Relaxed structures: P-3m1 Ag2F(10-10) on P42/mnm GeO2(100)

3 cells of Ag2F(10-10) on 4 of GeO2(100), with [0001] along [001]; the film is strained by +0.6% and −1.2% in the plane and +0.4% along its normal. The learned potential PET-MAD placed the film on the substrate, for up to three pairs of terminations. DFT then relaxed up to 6 Å on each side of the interface, with the rest of the substrate held and the rest of the film rigid, and the same atoms of each slab alone.

The interface (30 Ag, 15 F, 32 Ge and 64 O atoms), relaxed in r2SCAN+rVV10:
141
Lattice="5.7505 0 0 0 8.7991 0 0 0 44.8" pbc="T T F"
O 2.874 1.603 7.022
O 5.75 1.603 7.022
O 2.874 6.002 7.022
O 5.75 6.002 7.022
Ge 1.437 2.125 7.994
Ge 4.312 2.125 7.994
Ge 1.437 6.524 7.994
Ge 4.312 6.524 7.994
O 0 3.203 8.765
O 2.875 3.203 8.765
O 0 7.603 8.765
O 2.875 7.603 8.765
O 1.438 0.923 9.379
O 4.313 0.923 9.379
O 1.438 5.323 9.379
O 4.313 5.323 9.379
Ge 0 0.002 10.193
Ge 2.875 0.002 10.193
Ge 0 4.402 10.193
Ge 2.875 4.402 10.193
O 1.438 3.545 11.037
O 4.313 3.545 11.037
O 1.438 7.944 11.037
O 4.313 7.944 11.037
O 0 1.345 11.544
O 2.875 1.345 11.544
O 0 5.744 11.544
O 2.875 5.744 11.544
Ge 1.438 2.2 12.396
Ge 4.313 2.2 12.396
Ge 1.438 6.599 12.396
Ge 4.313 6.599 12.396
O 0 3.055 13.251
O 2.875 3.055 13.251
O 0 7.455 13.251
O 2.875 7.455 13.251
O 1.438 0.856 13.74
O 4.313 0.856 13.74
O 1.438 5.255 13.74
O 4.313 5.255 13.74
Ge 0 0 14.595
Ge 2.875 0 14.595
Ge 0 4.4 14.595
Ge 2.875 4.4 14.595
O 1.438 3.544 15.451
O 4.313 3.544 15.451
O 1.438 7.943 15.451
O 4.313 7.943 15.451
O 0 1.344 15.939
O 2.875 1.344 15.939
O 0 5.744 15.939
O 2.875 5.744 15.939
Ge 1.438 2.2 16.795
Ge 4.313 2.2 16.795
Ge 1.438 6.599 16.795
Ge 4.313 6.599 16.795
O 0 3.055 17.651
O 2.875 3.055 17.651
O 0 7.455 17.651
O 2.875 7.455 17.651
O 1.438 0.856 18.139
O 4.313 0.856 18.139
O 1.438 5.255 18.139
O 4.313 5.255 18.139
Ge 0 0 18.995
Ge 2.875 0 18.995
Ge 0 4.4 18.995
Ge 2.875 4.4 18.995
O 1.443 7.944 19.832
O 4.312 7.945 19.83
O 1.441 3.54 19.857
O 4.308 3.539 19.857
O 0.001 1.35 20.342
O 0.006 5.736 20.346
O 2.874 5.739 20.343
O 2.871 1.347 20.354
Ge 1.434 2.184 21.205
Ge 4.311 2.186 21.197
Ge 1.463 6.619 21.191
Ge 4.299 6.621 21.179
O 5.749 3.11 22.029
O 0.007 7.492 21.952
O 2.887 7.53 22.023
O 2.87 3.089 22.06
O 1.411 0.962 22.614
O 4.344 0.961 22.587
O 1.445 5.374 22.619
O 4.306 5.382 22.582
Ge 5.726 4.369 23.337
Ge 0.013 8.686 23.299
Ge 2.885 4.33 23.391
Ge 2.922 0.027 23.543
O 1.423 7.999 24.238
O 4.414 8.072 24.305
O 1.4 3.849 24.405
O 4.329 3.869 24.399
F 2.863 1.335 24.807
Ag 1.073 2.155 26.18
Ag 1.043 5.291 26.336
Ag 0.867 8.162 26.379
F 2.878 6.735 26.554
F 2.776 3.668 26.899
Ag 4.396 2.217 27.433
Ag 4.356 5.227 27.572
Ag 4.251 8.199 27.637
Ag 0.737 3.736 28.641
Ag 0.678 0.843 28.667
Ag 0.683 6.662 28.718
F 2.523 2.228 29.338
F 2.471 8.156 29.306
F 2.534 5.227 29.404
Ag 4.179 3.724 30.234
Ag 4.165 0.808 30.289
Ag 4.159 6.684 30.305
Ag 0.612 2.288 31.187
Ag 0.604 5.201 31.19
Ag 0.607 8.154 31.199
F 2.359 0.834 32.014
F 2.359 3.767 32.014
F 2.359 6.7 32.014
Ag 4.118 2.244 32.872
Ag 4.118 5.177 32.872
Ag 4.118 8.11 32.872
Ag 0.597 0.795 33.768
Ag 0.597 3.728 33.768
Ag 0.597 6.661 33.768
F 2.152 2.254 34.85
F 2.152 5.187 34.85
F 2.152 8.12 34.85
Ag 4.039 0.781 35.318
Ag 4.039 3.714 35.318
Ag 4.039 6.647 35.318
Ag 0.286 2.245 36.612
Ag 0.286 5.178 36.612
Ag 0.286 8.111 36.612
Ag 3.495 2.25 37.635
Ag 3.495 5.183 37.635
Ag 3.495 8.116 37.635
F 1.704 0.776 37.794
F 1.704 3.709 37.794
F 1.704 6.642 37.794

The strained slab of P-3m1 Ag2F(10-10) alone (30 Ag and 15 F atoms), relaxed in r2SCAN+rVV10:
45
Lattice="5.7505 0 0 0 8.7991 0 0 0 25.6" pbc="T T F"
F 3.119 0.827 7.018
F 3.112 3.759 7.023
F 3.118 6.691 7.018
Ag 1.324 2.29 7.234
Ag 1.323 5.228 7.234
Ag 1.331 8.159 7.235
Ag 4.526 2.294 8.212
Ag 4.526 5.225 8.212
Ag 4.53 8.159 8.205
Ag 0.753 0.826 9.533
Ag 0.755 3.76 9.532
Ag 0.753 6.694 9.533
F 2.648 2.291 9.982
F 2.648 5.223 9.981
F 2.651 8.157 9.978
Ag 4.187 0.822 11.042
Ag 4.188 3.755 11.041
Ag 4.187 6.688 11.042
Ag 0.608 2.298 11.992
Ag 0.608 5.231 11.992
Ag 0.609 8.164 11.992
F 2.359 0.856 12.788
F 2.359 3.789 12.788
F 2.359 6.722 12.788
Ag 4.119 2.266 13.646
Ag 4.119 5.199 13.646
Ag 4.119 8.132 13.646
Ag 0.598 0.816 14.542
Ag 0.598 3.749 14.542
Ag 0.598 6.682 14.542
F 2.153 2.275 15.625
F 2.153 5.208 15.625
F 2.153 8.141 15.625
Ag 4.04 0.802 16.093
Ag 4.04 3.735 16.093
Ag 4.04 6.668 16.093
Ag 0.287 2.266 17.386
Ag 0.287 5.199 17.386
Ag 0.287 8.133 17.386
Ag 3.495 2.271 18.409
Ag 3.495 5.204 18.409
Ag 3.495 8.137 18.409
F 1.705 0.797 18.568
F 1.705 3.731 18.568
F 1.705 6.663 18.568
